Relaxed structures: β-Al0.25In0.25Ga1.5O3/β-Al1.5In0.25Ga0.25O3 on β-Al0.75Ga1.25O3(010)

Each layer is strained to the substrate's lattice, and an alloy is one ordered cell. In a superlattice, the layers' middles were held while the interfaces relaxed.

A superlattice of the two layers (Al25Ga24In7O84), relaxed in r2SCAN:
140
Lattice="5.738 0 0 -2.9034 11.7321 0 0 0 21.3626" pbc="T T T"
Ga 4.255 0.944 0.008
In 2.933 4.018 0.041
Al -0.059 7.838 0.004
O 0.084 9.732 0.009
O 2.649 9.847 0.03
Al -1.492 10.621 0.014
O 0.089 5.972 0.055
Ga 1.255 1.741 1.543
Ga 2.879 7.105 1.531
O -1.224 7.895 1.506
O 1.27 8.012 1.501
O -1.464 11.558 1.511
O 1.463 3.779 1.577
O 4.317 3.891 1.567
Ga 0.034 4.939 1.572
Al 1.485 9.877 1.552
O 1.337 11.687 1.558
Ga 4.246 0.926 3.114
O 0.108 1.8 3.104
O 2.656 1.86 3.103
In 2.959 4.006 3.117
O 0.082 5.917 3.128
O 2.852 6.124 3.094
Ga -0.096 7.824 3.096
O 0.146 9.753 3.109
O 2.615 9.783 3.108
Ga -1.5 10.63 3.1
Ga 1.255 1.764 4.667
O 1.483 3.775 4.667
O 4.317 3.883 4.667
Ga 0.044 4.914 4.667
Ga 2.873 7.087 4.667
O -1.252 7.913 4.667
O 1.278 8 4.667
Al 1.483 9.868 4.667
O -1.472 11.594 4.667
O 1.351 11.677 4.667
Ga 4.25 0.924 6.223
O 0.101 1.819 6.223
O 2.66 1.859 6.223
In 2.966 3.997 6.223
O 0.078 5.902 6.223
O 2.848 6.107 6.223
Ga -0.084 7.815 6.223
O 0.148 9.753 6.223
O 2.615 9.782 6.223
Ga -1.499 10.619 6.223
Ga 1.242 1.756 7.795
O 1.471 3.762 7.772
O 4.316 3.862 7.78
Ga 0.033 4.908 7.768
Ga 2.87 7.09 7.782
O -1.253 7.913 7.78
O 1.278 8.007 7.783
Al 1.483 9.876 7.779
O -1.466 11.596 7.777
O 1.354 11.69 7.788
In 2.942 3.989 9.318
O 0.092 5.907 9.307
O 2.849 6.108 9.339
Ga -0.088 7.822 9.341
O 0.147 9.762 9.333
O 2.617 9.798 9.332
Ga -1.497 10.643 9.346
Ga 4.257 0.933 9.352
O 0.141 1.769 9.392
O 2.646 1.842 9.385
O 4.314 3.887 10.849
Ga 0.047 4.908 10.848
Al 1.288 1.721 10.894
O 1.443 3.702 10.859
Ga 2.88 7.102 10.89
O -1.225 7.894 10.915
O 1.273 8.012 10.918
Al 1.48 9.891 10.876
O -1.461 11.6 10.913
O 1.337 11.705 10.921
Al 4.271 0.955 12.388
O 0.128 1.722 12.384
O 2.687 1.821 12.377
In 2.934 3.998 12.37
O 0.094 5.962 12.353
Al -0.054 7.835 12.403
O 0.087 9.733 12.395
O 2.661 9.84 12.379
Al -1.488 10.631 12.387
O 2.84 6.123 12.451
O 4.233 0.011 13.882
Al 1.279 1.699 13.886
O 1.423 3.692 13.873
O 4.321 3.874 13.886
Ga 0.038 4.924 13.868
Al 2.89 7.129 13.897
O -1.234 7.843 13.884
O 1.307 7.998 13.88
Al 1.471 9.906 13.876
O -1.456 11.567 13.882
Al 4.262 0.953 15.379
O 0.129 1.699 15.379
O 2.678 1.822 15.379
In 2.909 4.023 15.379
O 0.103 5.97 15.379
O 2.845 6.179 15.379
Al -0.065 7.835 15.379
O 0.084 9.728 15.379
O 2.654 9.849 15.379
Al -1.491 10.632 15.379
O 4.227 0.008 16.875
Al 1.282 1.692 16.875
O 1.414 3.694 16.875
O 4.31 3.879 16.875
Ga 0.03 4.922 16.875
Al 2.887 7.128 16.875
O -1.237 7.845 16.875
O 1.305 7.999 16.875
Al 1.47 9.903 16.875
O -1.452 11.562 16.875
Al 4.265 0.962 18.36
O 0.131 1.706 18.368
O 2.68 1.827 18.375
In 2.916 4.034 18.382
O 0.102 5.966 18.383
O 2.847 6.185 18.366
Al -0.069 7.829 18.369
O 0.081 9.718 18.373
O 2.661 9.832 18.374
Al -1.49 10.632 18.378
Al 1.293 1.71 19.849
O 1.323 11.701 19.815
O 1.43 3.716 19.878
O 4.316 3.894 19.883
Ga 0.04 4.932 19.9
Al 2.892 7.127 19.86
O -1.233 7.842 19.877
O 1.308 7.992 19.881
Al 1.473 9.884 19.876
O -1.463 11.567 19.882
O 0.136 1.78 21.332
O 2.645 1.859 21.342
O 2.841 6.14 21.321
